Relaxed surfaces of Ba3ZnRu2O9 (P63/mmc)

Miller indices refer to the conventional cell with roughly a = 5.8 Å, c = 14.1 Å. A slab's termination, or an adsorbate's site, needn't be the most stable one. Unless it was free, the lattice is the bulk crystal's, which may come from another functional.

A (10-10) slab (12 Ba, 36 O, 8 Ru and 4 Zn atoms), relaxed in r2SCAN:
60
Lattice="5.7791 0 0 0 14.1865 0 0 0 25.8097" pbc="T T F"
O 2.89 10.718 8.077
Ba 0 10.893 8.09
O 1.532 8.303 8.476
O 4.247 8.303 8.476
Zn 0 7.307 8.555
O 1.501 12.999 8.951
O 4.278 12.999 8.951
O 0 5.684 9.401
Ru 2.89 9.273 9.434
Ba 2.89 5.778 9.64
Ru 2.89 11.991 9.601
Ba 2.89 1.104 9.684
O 0 1.175 9.72
O 1.56 10.504 10.284
O 4.219 10.504 10.284
O 1.367 3.519 10.493
O 4.412 3.519 10.493
O 2.89 8.157 11.003
Ru 0 2.228 11.185
Ru 0 4.845 11.169
O 2.89 12.908 11.339
Ba 0 12.987 11.291
Ba 0 8.485 11.417
O 1.385 5.947 11.874
O 4.394 5.947 11.874
O 1.408 1.214 12.083
O 4.371 1.214 12.083
O 0 3.659 12.756
Ba 2.89 3.546 12.911
Zn 2.89 7.088 12.853
Ba 2.89 10.639 12.898
Zn 2.89 14.181 12.957
O 0 10.752 13.054
O 1.408 8.308 13.727
O 4.371 8.308 13.727
O 1.385 13.04 13.935
O 4.394 13.04 13.935
Ba 0 1.391 14.393
O 2.89 5.814 14.471
Ba 0 5.894 14.519
Ru 0 9.321 14.625
Ru 0 11.938 14.64
O 2.89 1.064 14.807
O 1.367 10.612 15.317
O 4.412 10.612 15.317
O 1.56 3.411 15.525
O 4.219 3.411 15.525
Ba 2.89 8.197 16.126
O 0 8.268 16.09
Ru 2.89 4.898 16.208
Ba 2.89 12.871 16.17
Ru 2.89 2.18 16.375
O 0 12.777 16.408
O 1.501 5.906 16.859
O 4.278 5.906 16.859
Zn 0 0.214 17.255
O 1.532 1.21 17.334
O 4.247 1.21 17.334
O 2.89 3.625 17.733
Ba 0 3.799 17.719

A (10-10) slab with OH added as an adsorbate (12 Ba, 1 H, 37 O, 8 Ru and 4 Zn atoms, net moment 1 μB), relaxed in r2SCAN with the first 37 atoms held:
62
Lattice="5.7791 0 0 0 14.1865 0 0 0 25.8097" pbc="T T F"
O 2.89 10.718 6.827
Ba 0 10.893 6.84
O 1.532 8.303 7.226
O 4.247 8.303 7.226
Zn 0 7.307 7.305
O 1.501 12.999 7.701
O 4.278 12.999 7.701
O 0 5.684 8.151
Ru 2.89 9.273 8.184
Ba 2.89 1.104 8.434
Ba 2.89 5.778 8.39
Ru 2.89 11.991 8.351
O 0 1.175 8.47
O 1.56 10.504 9.034
O 4.219 10.504 9.034
O 1.367 3.519 9.243
O 4.412 3.519 9.243
O 2.89 8.157 9.753
Ru 0 2.228 9.935
Ru 0 4.845 9.919
Ba 0 12.987 10.041
O 2.89 12.908 10.089
Ba 0 8.485 10.167
O 1.385 5.947 10.624
O 4.394 5.947 10.624
O 1.408 1.214 10.833
O 4.371 1.214 10.833
O 0 3.659 11.506
Zn 2.89 7.088 11.603
Ba 2.89 10.639 11.648
Ba 2.89 3.546 11.661
Zn 2.89 14.181 11.707
O 0 10.752 11.804
O 1.408 8.308 12.477
O 4.371 8.308 12.477
O 1.385 13.04 12.685
O 4.394 13.04 12.685
Ba 0.015 5.901 13.228
Ba 0.01 1.261 13.258
O 2.927 5.902 13.32
Ru 5.777 9.337 13.374
Ru 5.761 11.974 13.401
O 2.946 1.138 13.494
O 1.352 10.607 14.095
O 4.406 10.602 14.082
O 1.733 3.553 14.249
O 4.273 3.468 14.322
O 5.774 8.238 14.822
Ba 2.889 8.361 14.821
Ru 2.923 4.962 15.035
O 5.711 12.946 15.01
Ru 2.948 2.159 15.097
Ba 2.811 12.893 15.079
O 4.385 5.789 15.623
O 1.536 5.87 15.67
O 1.377 1.348 15.763
O 4.276 1.125 16.033
Zn 0.053 0.044 16.456
Ba 0.043 3.602 16.48
O 2.914 3.608 16.493
O 1.186 13.205 17.55
H 1.564 13.712 18.273

A (10-10) slab with NH2 added as an adsorbate (12 Ba, 2 H, 1 N, 36 O, 8 Ru and 4 Zn atoms, net moment 1 μB), relaxed in r2SCAN with the first 37 atoms held:
63
Lattice="5.7791 0 0 0 14.1865 0 0 0 25.8097" pbc="T T F"
O 2.89 10.718 6.827
Ba 0 10.893 6.84
O 1.532 8.303 7.226
O 4.247 8.303 7.226
Zn 0 7.307 7.305
O 1.501 12.999 7.701
O 4.278 12.999 7.701
O 0 5.684 8.151
Ru 2.89 9.273 8.184
Ba 2.89 1.104 8.434
Ba 2.89 5.778 8.39
Ru 2.89 11.991 8.351
O 0 1.175 8.47
O 1.56 10.504 9.034
O 4.219 10.504 9.034
O 1.367 3.519 9.243
O 4.412 3.519 9.243
O 2.89 8.157 9.753
Ru 0 2.228 9.935
Ru 0 4.845 9.919
Ba 0 12.987 10.041
O 2.89 12.908 10.089
Ba 0 8.485 10.167
O 1.385 5.947 10.624
O 4.394 5.947 10.624
O 1.408 1.214 10.833
O 4.371 1.214 10.833
O 0 3.659 11.506
Zn 2.89 7.088 11.603
Ba 2.89 10.639 11.648
Ba 2.89 3.546 11.661
Zn 2.89 14.181 11.707
O 0 10.752 11.804
O 1.408 8.308 12.477
O 4.371 8.308 12.477
O 1.385 13.04 12.685
O 4.394 13.04 12.685
Ba 0.003 1.392 13.136
O 2.908 5.813 13.231
Ba 0.02 5.886 13.254
Ru 5.755 9.4 13.29
Ru 5.761 11.937 13.417
O 2.885 1.076 13.553
O 4.347 10.657 14.044
O 1.354 10.595 14.093
O 1.568 3.433 14.279
O 4.224 3.413 14.283
Ba 2.905 8.218 14.811
O 0.06 8.211 14.872
Ba 2.878 12.869 14.908
Ru 2.905 4.907 14.974
Ru 2.887 2.184 15.123
O 0 12.739 15.205
O 1.52 5.92 15.639
O 4.305 5.906 15.619
Zn 5.77 0.203 15.999
O 1.507 1.227 16.068
O 4.233 1.194 16.079
N 5.433 8.78 16.125
H 0.096 9.7 16.167
O 2.899 3.622 16.491
Ba 0.011 3.777 16.465
H 0.085 8.166 16.813

A (10-10) slab with NH2 added as an adsorbate (12 Ba, 2 H, 1 N, 36 O, 8 Ru and 4 Zn atoms, net moment 1 μB), relaxed in r2SCAN with the first 37 atoms held:
63
Lattice="5.7791 0 0 0 14.1865 0 0 0 25.8097" pbc="T T F"
O 2.89 10.718 6.827
Ba 0 10.893 6.84
O 1.532 8.303 7.226
O 4.247 8.303 7.226
Zn 0 7.307 7.305
O 1.501 12.999 7.701
O 4.278 12.999 7.701
O 0 5.684 8.151
Ru 2.89 9.273 8.184
Ba 2.89 1.104 8.434
Ba 2.89 5.778 8.39
Ru 2.89 11.991 8.351
O 0 1.175 8.47
O 1.56 10.504 9.034
O 4.219 10.504 9.034
O 1.367 3.519 9.243
O 4.412 3.519 9.243
O 2.89 8.157 9.753
Ru 0 2.228 9.935
Ru 0 4.845 9.919
Ba 0 12.987 10.041
O 2.89 12.908 10.089
Ba 0 8.485 10.167
O 1.385 5.947 10.624
O 4.394 5.947 10.624
O 1.408 1.214 10.833
O 4.371 1.214 10.833
O 0 3.659 11.506
Zn 2.89 7.088 11.603
Ba 2.89 10.639 11.648
Ba 2.89 3.546 11.661
Zn 2.89 14.181 11.707
O 0 10.752 11.804
O 1.408 8.308 12.477
O 4.371 8.308 12.477
O 1.385 13.04 12.685
O 4.394 13.04 12.685
Ba 5.778 1.302 13.22
O 2.895 1.217 13.321
Ba 5.777 5.836 13.281
O 2.89 5.943 13.377
Ru 0 9.316 13.369
Ru 0 11.96 13.423
O 1.36 10.6 14.084
O 4.418 10.601 14.083
O 1.619 3.548 14.247
O 4.183 3.527 14.26
O 5.776 8.228 14.824
Ba 2.89 8.316 14.819
Ba 2.888 12.945 14.906
Ru 2.892 2.155 14.972
Ru 2.886 4.938 15.073
O 5.776 12.87 15.128
O 1.468 1.13 15.653
O 4.28 1.108 15.685
O 1.478 5.795 15.72
O 4.318 5.769 15.706
Zn 0.002 0.061 16.463
O 2.881 3.507 16.461
Ba 0 3.387 16.57
N 0.038 0.827 18.21
H 0.879 0.603 18.733
H 5.05 0.554 18.816

A (10-10) slab (12 Ba, 36 O, 8 Ru and 4 Zn atoms), relaxed in r2SCAN with the first 37 atoms held:
60
Lattice="5.7791 0 0 0 14.1865 0 0 0 25.8097" pbc="T T F"
O 2.89 10.718 6.827
Ba 0 10.893 6.84
O 1.532 8.303 7.226
O 4.247 8.303 7.226
Zn 0 7.307 7.305
O 1.501 12.999 7.701
O 4.278 12.999 7.701
O 0 5.684 8.151
Ru 2.89 9.273 8.184
Ba 2.89 1.104 8.434
Ba 2.89 5.778 8.39
Ru 2.89 11.991 8.351
O 0 1.175 8.47
O 1.56 10.504 9.034
O 4.219 10.504 9.034
O 1.367 3.519 9.243
O 4.412 3.519 9.243
O 2.89 8.157 9.753
Ru 0 2.228 9.935
Ru 0 4.845 9.919
Ba 0 12.987 10.041
O 2.89 12.908 10.089
Ba 0 8.485 10.167
O 1.385 5.947 10.624
O 4.394 5.947 10.624
O 1.408 1.214 10.833
O 4.371 1.214 10.833
O 0 3.659 11.506
Zn 2.89 7.088 11.603
Ba 2.89 10.639 11.648
Ba 2.89 3.546 11.661
Zn 2.89 14.181 11.707
O 0 10.752 11.804
O 1.408 8.308 12.477
O 4.371 8.308 12.477
O 1.385 13.04 12.685
O 4.394 13.04 12.685
Ba 0.008 1.386 13.152
O 2.954 5.806 13.225
Ba 0.03 5.903 13.264
Ru -0.001 9.322 13.375
Ru 5.778 11.946 13.392
O 2.81 1.06 13.567
O 1.361 10.612 14.07
O 4.415 10.615 14.074
O 1.594 3.481 14.239
O 4.232 3.318 14.352
O 0.005 8.268 14.84
Ba 2.906 8.196 14.873
Ba 2.855 12.835 14.922
Ru 2.93 4.89 14.962
Ru 2.806 2.162 15.142
O 0.03 12.822 15.144
O 1.557 5.93 15.603
O 4.327 5.891 15.614
Zn 5.606 0.243 16.028
O 1.209 1.441 15.986
O 3.901 0.935 16.155
O 2.874 3.615 16.495
Ba 0.048 3.873 16.5
